Relaxed surfaces of LiCa7Mg16F48 (P1)

Miller indices refer to the conventional cell with roughly a = 7.6 Å, b = 15.3 Å, c = 14.4 Å, alpha = 74.6°, beta = 95.5°, gamma = 40.9°. A slab's termination, or an adsorbate's site, needn't be the most stable one. Unless it was free, the lattice is the bulk crystal's, which may come from another functional.

A (11-2) slab (14 Ca, 96 F, 2 Li and 32 Mg atoms, net moment 2 μB), relaxed in r2SCAN with the first 59 atoms held:
144
Lattice="10.7779 0 0 1.3135 15.7926 0 0 0 27.348" pbc="T T F"
F 6.018 10.601 11.556
F 1.303 11.727 11.634
Ca 0.925 6.254 11.65
Mg 7.895 11.158 11.746
F 0.6 0.804 11.839
F 6.712 1.622 11.804
F 3.151 5.634 11.983
Mg 1.747 9.797 12.1
F 6.409 15.298 12.054
Ca 8.514 14.523 12.244
F 1.644 3.401 12.26
F 7.759 4.268 12.286
F 8.391 9.311 12.33
F 3.636 10.223 12.442
Mg 3.521 3.835 12.59
F 2.126 7.988 12.699
F 10.859 14.435 12.686
Mg 8.235 2.377 12.757
F 9.354 12.125 12.773
F 4.797 12.746 12.969
F 3.97 1.952 13.062
Ca 4.347 7.304 13.051
F 10.057 2.84 13.156
F 8.594 0.297 13.345
Mg 11.246 12.323 13.266
F 6.603 6.714 13.391
Mg 5.213 10.862 13.437
F 5.029 4.545 13.613
F 11.145 5.41 13.659
F 11.575 10.397 13.701
F 7.118 11.254 13.736
Li 0.559 0.188 13.818
Mg 6.92 4.881 13.941
F 5.535 9.052 14.024
F 3.579 15.15 13.962
Mg 0.841 3.499 14.15
F 2.032 12.888 14.232
Ca 7.762 8.496 14.348
F 8.042 13.88 14.331
F 7.345 2.942 14.379
F 2.687 4.055 14.476
Mg 3.902 13.368 14.588
F 1.286 1.726 14.723
F 9.942 7.796 14.783
Mg 8.545 12.022 14.811
Ca 3.431 1.004 15.017
F 8.431 5.54 15.011
F 3.827 6.535 15.1
F 4.378 11.483 15.096
F 10.417 12.534 15.087
Mg 10.32 5.977 15.317
F 8.989 10.222 15.346
F 5.67 0.512 15.438
Mg 4.167 4.639 15.605
F 5.386 14.156 15.645
F 11.684 15.055 15.614
Ca 11.17 9.533 15.739
F 10.721 4.08 15.783
F 6.114 4.939 15.878
F 2.074 8.159 7.508
F 4.744 6.947 8.108
F 8.423 0.831 8.218
F 3.268 4.769 8.216
Mg 2.901 6.619 8.204
F 11.59 10.811 8.589
F 10.076 8.434 8.828
Li 9.892 11.359 8.904
Mg 10.43 15.047 8.943
Mg 1.133 8.902 9.039
F 5.55 9.466 9.009
F 1.534 15.025 8.978
Ca 5.114 3.938 9.084
F 10.448 13.153 9.064
F 7.383 3.554 9.265
F 5.619 1.59 9.47
Mg 5.84 7.632 9.483
F 1.002 1.946 9.641
F 1.771 7.026 9.712
Ca 1.95 12.445 9.651
Mg 7.543 1.642 9.761
F 7.705 7.618 9.836
F 4.169 11.963 9.917
F 6.025 5.707 10.066
F 2.6 9.775 10.132
F 8.811 10.606 10.139
Mg 1.407 0.185 10.247
F 9.179 15.432 10.329
F 3.338 0.233 10.374
Ca 8.301 5.366 10.445
Mg 4.502 10.07 10.477
Mg 9.209 8.665 10.566
F 10.43 4.501 10.681
F 2.944 14.103 10.831
F 9.046 2.107 10.909
F 4.261 3.199 10.927
F 4.761 8.124 11.007
F 11.089 9.119 11.011
F 7.33 12.936 11.137
Ca 5.141 13.739 11.061
Mg 10.927 2.663 11.216
Mg 4.756 1.301 11.327
F 9.587 6.929 11.413
F 2.521 8.876 15.932
F 4.564 2.786 16.061
Mg 7.294 14.516 16.14
Mg 1.201 13.137 16.155
F 7.201 7.622 16.318
Ca 6.784 2.215 16.388
F 1.004 6.686 16.404
F 8.981 1.651 16.524
F 7.803 12.598 16.474
F 3.08 13.531 16.478
F 1.603 11.277 16.667
Mg 2.903 7.143 16.84
Mg 7.572 5.693 16.931
Ca 3.768 10.454 16.965
F 2.824 0.268 17.064
F 8.711 15.469 17.084
Mg 10.61 15.597 17.094
F 9.417 6.26 17.25
F 3.448 5.328 17.25
F 6.088 10.116 17.302
F 7.995 3.863 17.525
F 4.357 8.259 17.602
Ca 10.232 3.156 17.728
F 10.288 8.874 17.692
F 10.998 13.793 17.665
Mg 4.509 14.122 17.656
Mg 6.226 8.197 17.876
F 6.429 14.17 17.989
F 4.681 12.203 18.186
Ca 6.94 11.895 18.346
F 10.474 0.658 18.371
F 1.466 2.524 18.428
F 6.496 6.351 18.379
Mg 10.93 6.976 18.361
Mg 1.598 0.676 18.479
F 1.95 7.607 18.52
F 10.853 5.06 18.789
F 7.38 8.817 19.232
Mg 9.203 9.251 19.235
F 3.582 14.869 19.188
F 8.761 11.077 19.267
F 10.073 7.748 19.926

A (11-2) slab (14 Ca, 96 F, 2 Li and 32 Mg atoms, net moment 1.1 μB), relaxed in r2SCAN with the first 62 atoms held:
144
Lattice="10.7779 0 0 1.3135 15.7926 0 0 0 27.6565" pbc="T T F"
Mg 2.742 1.817 11.625
F 7.307 7.238 11.581
F 5.403 13.356 11.676
F 3.906 11.088 11.885
F 10.051 12.093 11.911
F 9.184 1.217 11.99
F 4.632 2.137 12.023
Ca 9.498 6.77 11.962
F 0.897 6.018 12.195
F 4.361 15.764 12.194
Mg 5.792 11.535 12.279
Mg 10.449 10.201 12.409
F 10.366 3.695 12.543
F 5.65 4.821 12.62
Ca 6.587 15.14 12.637
Mg 1.465 4.252 12.733
F 6.261 9.69 12.826
F 1.595 10.508 12.791
F 10.757 8.391 13.04
F 8.812 14.52 12.969
Mg 6.095 2.891 13.086
Ca 2.084 7.616 13.23
F 7.306 12.287 13.246
F 1.961 2.405 13.317
F 2.642 13.154 13.273
F 7.984 3.316 13.428
Mg 9.182 12.721 13.576
F 6.474 1.082 13.685
F 4.428 7.529 13.672
Mg 3.119 11.263 13.743
F 2.924 5.218 13.759
Ca 8.695 0.398 14.038
F 9.145 5.84 13.955
F 9.631 10.838 14.048
F 4.94 11.726 14.142
Mg 4.816 5.417 14.252
F 3.477 9.183 14.331
Mg 9.561 3.955 14.423
F 1.487 15.6 14.377
F 10.69 13.431 14.599
F 6.028 14.296 14.645
F 5.144 3.49 14.687
F 0.688 4.348 14.722
Li 6.221 9.074 14.805
F 7.927 8.244 14.948
Mg 1.803 13.767 14.928
F 9.883 2.146 15.01
Mg 6.502 12.385 15.137
F 6.38 5.981 15.218
Ca 1.331 1.589 15.334
F 1.612 6.973 15.317
F 2.228 11.828 15.365
F 8.348 12.941 15.462
Mg 8.25 6.461 15.575
F 6.947 10.612 15.71
F 3.512 0.889 15.769
Mg 2.115 5.115 15.797
Ca 9.092 9.89 16.003
F 3.315 14.426 15.997
F 8.725 4.576 16.082
F 3.987 5.628 16.074
F 9.488 15.421 16.086
F 6.309 9.994 7.29
F 4.373 7.749 7.864
Mg 6.163 8.293 8.171
F 6.32 1.248 8.461
F 6.84 6.614 8.637
Ca 7.3 11.425 8.552
F 7.875 13.587 8.629
F 9.52 11.212 8.874
Mg 8.238 15.397 9.046
F 7.852 9.157 9.134
F 2.968 9.785 9.139
F 10.115 15.138 9.316
F 5.051 3.826 9.603
Mg 3.663 8.043 9.614
Mg 9.712 9.373 9.638
F 9.548 2.275 9.798
F 3.595 1.443 9.857
Mg 5.415 1.98 10.045
Li 3.447 4.56 9.962
F 10.199 7.634 9.984
F 5.467 8.694 10.025
Ca 10.749 12.88 10.005
F 2.121 12.353 10.247
F 4.036 6.261 10.26
Mg 10.066 0.568 10.44
Ca 6.343 5.469 10.461
F 11.232 10.225 10.517
F 6.686 11.046 10.617
F 6.031 0.025 10.658
F 1.15 0.757 10.765
Mg 2.405 10.448 10.812
F 8.511 4.942 10.96
F 6.917 2.753 11.135
F 2.357 3.696 11.125
F 11.712 14.525 11.13
Mg 6.974 9.074 11.174
F 2.709 8.522 11.274
Mg 8.845 3.1 11.424
F 8.885 9.529 11.445
Ca 3.162 14.184 11.391
F 11.28 9.372 16.235
F 2.574 3.302 16.283
Mg 5.207 14.884 16.305
F 5.33 8.231 16.397
Mg 9.877 13.496 16.59
F 9.734 7.165 16.66
Ca 4.667 2.601 16.8
F 5.683 13.026 16.819
F 11.808 13.811 16.84
F 10.257 11.65 17.046
Mg 5.508 6.334 17.066
Mg 0.877 7.624 17.107
F 0.706 0.619 17.332
Ca 1.678 10.988 17.346
F 6.776 15.564 17.273
F 7.187 2.041 17.442
F 1.345 5.762 17.443
F 3.94 10.728 17.443
F 7.422 6.479 17.511
F 5.751 4.432 17.628
Mg 7.308 0.139 17.789
F 2.379 8.734 17.808
Mg 2.528 14.636 17.778
Mg 4.282 8.854 17.897
F 8.266 9.118 17.923
Ca 7.884 4.109 18.049
F 4.369 15.16 18.158
F 9.335 14.235 18.263
F 4.636 7.089 18.569
F 2.827 12.883 18.581
Mg 8.95 7.292 18.663
F 4.295 1.74 18.816
F 10.716 8.064 18.795
Ca 5.133 12.161 18.807
F 9.114 5.444 19.184
Mg 5.994 15.707 19.17
F 5.349 9.673 19.294
F 7.161 11.473 19.42
Mg 7.248 9.619 19.451
F 6.514 0.348 19.558
F 5.706 14.008 19.951
F 7.961 8.053 20.167

A (120) slab (14 Ca, 96 F, 2 Li and 32 Mg atoms, net moment 2 μB), relaxed in r2SCAN with the first 63 atoms held:
144
Lattice="10.6161 0 0 -3.0785 12.306 0 0 0 29.8543" pbc="T T F"
Mg -0.511 9.361 11.814
Mg 4.787 9.467 11.794
Li 8.345 0.808 11.878
F -1.37 11.143 11.987
F 4.006 11.268 12.021
F 4.432 0.151 12.602
F 3.086 8.93 12.592
F 8.366 8.866 12.569
Mg 2.242 10.743 12.621
Mg 7.483 10.667 12.676
F 9.895 0.156 12.767
F 3.316 4.315 12.839
F 8.613 4.396 12.87
Ca 7.195 7.031 13.134
Ca 1.918 7.069 13.143
F 0.597 9.633 13.418
F 5.863 9.623 13.422
F 2.317 1.55 13.475
F 7.779 1.594 13.544
Mg 6.999 3.343 13.585
Mg 1.654 3.371 13.584
F 6.097 5.156 13.715
F 0.821 5.177 13.752
F 5.244 2.827 14.266
F -0.068 2.902 14.343
Mg 4.39 4.618 14.454
Mg -0.949 4.683 14.49
F 3.62 6.387 14.583
F 8.949 6.476 14.569
F 7.72 10.802 14.642
F 2.402 11.038 14.623
Ca 4.12 0.942 14.678
Ca 9.536 0.973 14.862
F 2.77 3.527 15.219
F 7.98 3.73 15.232
F 6.828 7.926 15.282
F 1.602 7.987 15.273
Mg 0.791 9.736 15.35
Mg 6.096 9.723 15.365
F -0.116 11.498 15.446
F 5.195 11.54 15.537
F -0.944 9.181 16.041
F 4.31 9.237 15.998
Mg -1.802 10.984 16.259
Mg 3.482 11.04 16.265
F 0.586 0.473 16.413
F 4.723 4.667 16.395
F -0.643 4.774 16.42
F 5.684 0.768 16.474
Ca 3.32 7.339 16.691
Ca 8.596 7.308 16.703
F 3.941 1.682 16.921
F 9.036 1.911 16.922
F 7.156 9.997 16.998
F 1.836 10.117 16.965
Mg 3.104 3.697 17.132
Mg 8.264 3.656 17.161
F 2.198 5.481 17.264
F 7.476 5.473 17.363
F 1.367 3.173 17.804
F 6.587 3.137 17.997
Mg 0.463 4.981 18.01
Mg 5.744 4.928 18.068
F -0.393 9.655 7.413
F 4.968 9.736 7.553
F 2.406 10.492 8.079
F 7.771 10.637 8.182
F 4.289 7.168 8.335
Mg 3.428 8.828 8.3
Mg -1.939 8.961 8.326
F -1.201 7.195 8.395
F 1.626 8.263 8.871
Mg 0.686 10.11 8.934
F 6.918 8.433 8.981
Mg 6.105 10.351 9.042
F 6.035 1.644 9.344
F 1.541 4.271 9.37
F 6.904 4.388 9.369
F 5.206 12.005 9.381
F 0.677 12.008 9.475
Ca 0.5 6.473 9.68
Ca 5.962 6.548 9.678
Ca 3.068 11.876 9.663
F 0.966 1.354 9.871
F -0.884 9.417 9.923
F 4.143 9.577 9.959
Mg 0.134 3 10.118
Mg 5.477 3.241 10.056
F -0.835 4.709 10.052
F 4.49 4.906 10.124
F 3.738 2.594 10.673
F 9.009 2.442 10.848
Mg 8.145 4.244 10.923
Mg 2.809 4.332 10.882
F 1.392 10.187 10.952
F 6.472 10.263 11.013
F 2.239 6.143 11.134
Ca 2.594 0.728 11.174
F 7.636 6.121 11.152
F 5.465 7.636 11.632
F 1.233 3.315 11.7
F 6.519 3.31 11.688
F 0.146 7.558 11.691
F -1.392 10.947 18.135
F 4.981 6.706 18.213
F -0.219 6.79 18.163
F 3.906 11.09 18.161
Ca 0.194 1.364 18.504
F 2.857 8.293 18.634
F 8.26 8.204 18.737
F 4.03 3.94 18.811
F 9.251 4.105 18.791
Mg 7.619 9.988 18.951
Mg 2.279 10.124 18.956
F 6.711 11.757 19.15
F 1.393 11.877 19.319
Li 3.989 1.381 19.381
F 2.164 0.807 19.605
F 5.924 9.434 19.663
F 0.591 9.559 19.701
Mg -0.402 11.255 19.747
Mg 4.965 11.106 19.797
F 0.771 4.86 19.905
F 6.179 4.793 19.958
Ca 7.244 2.368 20.116
Ca -0.641 7.759 20.176
Ca 4.482 7.786 20.188
F 9.682 2.223 20.273
F 5.079 2.292 20.544
F 3.534 9.948 20.482
F -1.793 10.152 20.524
F 7.467 0.335 20.616
Mg -0.869 4.13 20.824
F 3.502 5.907 20.843
Mg 4.392 4.087 20.886
F 8.821 5.996 20.938
Mg 1.744 5.31 21.539
F 1.033 7.086 21.468
F 6.21 7.187 21.455
F 7.997 3.772 21.642
Mg 7.023 5.495 21.58
F 2.716 3.669 21.652
F 0.184 4.543 22.369
F 5.506 4.637 22.388

A (001) slab (7 Ca, 48 F, 1 Li and 16 Mg atoms, net moment 1 μB), relaxed in r2SCAN with the first 32 atoms held:
72
Lattice="7.5864 0 0 -3.565 9.9996 0 0 0 26.1729" pbc="T T F"
F 5.823 2.135 11.056
F 0.928 4.473 11.103
F -0.751 9.674 11.092
F 4.194 6.966 11.343
Ca 4.973 0.063 11.703
Ca 3.052 4.898 11.69
Ca 0.389 2.344 11.835
Li -1.004 7.937 11.827
F 5.282 5.503 12.21
F 7.158 0.311 12.438
F 2.584 2.818 12.411
F 0.819 7.987 12.448
F -0.478 3.423 13.609
F 2.459 5.881 13.606
F -2.052 8.402 13.554
F 4.322 0.905 13.673
F 1.311 1.377 14.211
Mg 3.074 2.288 14.213
F 4.247 3.891 14.21
Mg -1.643 4.851 14.195
Mg 1.279 7.323 14.185
Mg -3.352 9.719 14.152
F -0.405 6.316 14.302
F 2.528 8.81 14.411
F 1.904 3.636 15.225
F 4.797 6.161 15.232
F 6.633 1.118 15.336
Mg -1.54 7.691 15.33
F 0.161 8.638 15.302
Mg 4.918 0.182 15.431
Mg 0.184 2.698 15.389
Mg 3.085 5.197 15.37
F 1.784 0.994 7.563
F 4.592 3.375 7.559
F 2.772 8.302 7.57
F -0.023 6.01 7.685
F 6.454 1.287 8.115
F 1.73 3.907 8.146
Mg 0.592 2.294 8.189
F 4.655 6.294 8.23
F -0.048 8.864 8.172
Mg 1.723 9.699 8.247
Mg 3.486 4.705 8.258
Mg -1.185 7.282 8.394
F -0.606 3.62 9.059
F -2.418 8.634 9.138
Mg 5.302 2.647 9.227
Mg 3.517 7.636 9.219
Mg 2.36 0.199 9.259
F 4.181 1.028 9.264
Mg 0.514 5.222 9.36
F 2.401 6.021 9.455
F 1.163 1.607 9.91
F 4.056 3.969 9.953
F 2.364 8.991 9.971
F -0.578 6.688 10.111
F -2.729 9.115 15.939
F 3.666 1.612 15.985
F -1.056 4.103 15.968
F 1.863 6.582 15.972
F 3.602 4.596 17.128
F -1.098 7.109 17.135
F 0.725 2.156 17.168
F 1.784 9.663 17.241
Ca 2.972 2.419 17.932
Ca -1.736 4.951 17.91
Ca 1.164 7.437 17.888
Ca -3.493 9.918 17.856
F 3.207 8.008 18.63
F 2.048 0.535 18.706
F 0.253 5.573 18.727
F 4.939 3.088 18.757

A (011) slab (14 Ca, 96 F, 2 Li and 32 Mg atoms, net moment 2 μB), relaxed in r2SCAN with the first 82 atoms held:
144
Lattice="7.5864 0 0 -2.1525 12.5013 0 0 0 34.5958" pbc="T T F"
Ca 4.921 3.549 11.7
F 1.885 7.78 11.947
Mg 0.226 1.085 12.155
F -0.436 3.16 12.397
F 4.211 5.937 12.428
F -1.074 7.1 12.415
F 3.341 10.666 12.467
Mg 4.954 0.003 12.729
F 4.328 1.868 13.046
Ca 5.505 10.027 13.059
F 1.254 5.597 13.16
Mg 0.616 7.451 13.395
F 6.666 0.331 13.646
F 1.464 1.273 13.612
F 0.058 9.317 13.579
F 6.063 4.302 13.657
Mg 5.388 6.404 13.931
F 4.695 8.263 14.197
F 1.584 12.185 14.201
Mg 3.148 1.589 14.575
Li 0.864 4.023 14.705
F 2.688 3.424 14.878
F -0.59 6.78 14.915
F 1.794 7.766 14.925
F -1.336 11.162 14.92
Mg 0.329 0.541 15.164
F 4.175 6.125 15.404
F -0.183 2.423 15.506
Ca 0.841 10.481 15.468
Mg 3.547 8.026 15.763
F 3.06 9.892 15.998
F 2.03 0.757 16.087
F 4.397 1.665 16.077
F 1.118 5.09 16.26
Mg 0.646 6.94 16.432
F 6.723 0.225 16.671
Ca 3.276 4.569 16.763
F 0.085 8.834 16.799
Mg 6.103 2.101 16.916
F 5.462 3.898 17.153
F 2.421 7.171 17.288
F 4.746 8.225 17.307
F 1.547 11.581 17.402
Mg 3.222 0.94 17.625
Ca 3.741 11.054 17.925
F 2.626 2.807 17.982
F -0.549 6.699 17.956
Mg -1.161 8.56 18.285
F 4.936 1.221 18.523
F -1.678 10.409 18.474
F -0.385 2.374 18.552
F 4.126 5.617 18.663
Mg 3.587 7.462 18.838
Ca 6.279 4.896 19.024
F 1.98 0.675 19.145
F 2.93 9.335 19.146
Mg 1.378 2.555 19.445
F 0.888 4.427 19.603
F 5.22 7.865 19.807
F -0.005 8.764 19.865
F 4.482 12.139 19.881
Mg 6.075 1.485 20.082
F 2.305 7.151 20.262
F 5.413 3.374 20.436
Ca -0.94 11.453 20.407
Mg 1.75 9.012 20.663
F 0.208 1.833 20.968
F 2.551 2.878 21.015
F -0.768 6.039 20.964
F 1.247 10.847 20.984
Mg -1.204 7.871 21.393
Ca 1.356 5.549 21.498
F 4.838 1.207 21.569
F -1.68 9.78 21.745
Mg 4.247 3.085 21.952
F 3.586 5.16 22.194
F 0.646 7.937 22.226
F 2.948 9.101 22.213
F 1.929 0.165 22.264
Mg 1.389 2.003 22.526
F 0.763 3.869 22.844
Ca 1.94 12.028 22.857
F 5.346 9.686 7.342
F 0.48 6.436 7.644
F 6.136 0.517 7.975
Mg 4.711 11.298 8.084
F 2.913 4.855 8.16
Ca -0.353 9.105 8.471
Mg 2.183 6.53 8.585
F 1.882 8.459 8.632
F 3.113 0.544 8.803
F 0.273 3.706 8.788
F -1.188 11.385 8.881
Mg -0.434 5.427 9.032
Ca 2.329 2.94 9.183
F 6.301 7.318 9.316
F 3.334 11.077 9.377
Mg 4.948 0.61 9.538
F 4.53 2.492 9.774
F 1.06 5.973 10.137
F 3.475 6.823 10.075
F 0.535 10.135 10.237
Mg -0.042 12.081 10.273
F 5.804 5.134 10.384
F 1.368 1.435 10.627
Ca 2.647 9.423 10.692
Mg 5.248 6.968 10.902
F 2.805 4.069 11.113
F 6.14 0.849 11.163
F 4.852 8.851 11.157
F 1.66 12.377 11.155
Mg 2.34 5.862 11.617
F -1.304 11.723 11.762
F 5.186 7.56 22.865
Mg 4.614 9.455 23.168
F 5.5 3.14 23.381
F 3.079 2.367 23.464
F 4.063 11.322 23.46
Li 4.74 5.808 23.605
Mg 1.785 8.415 23.85
F 0.221 1.667 24.006
F 1.113 10.316 23.983
F 1.623 6.506 24.122
Mg -0.461 3.534 24.371
F 6.446 5.403 24.369
F 5.924 9.592 24.593
F 3.513 8.704 24.744
F 4.595 0.617 24.766
F 3.923 4.622 24.938
Mg 4.329 2.559 25.001
Ca 6.76 0.17 25.313
Mg -0.103 10.262 25.499
F 0.757 8.526 25.586
F 0.752 4.195 25.717
F -0.819 11.997 25.676
F 6.117 2.503 25.783
Ca 0.065 6.444 25.903
Mg 2.54 4.535 26.217
Mg 4.812 9.127 26.169
F 3.204 2.807 26.543
F 5.667 7.45 26.525
F 4.039 10.826 26.469
F 1.947 6.074 27.078
F -1.146 9.798 27.107
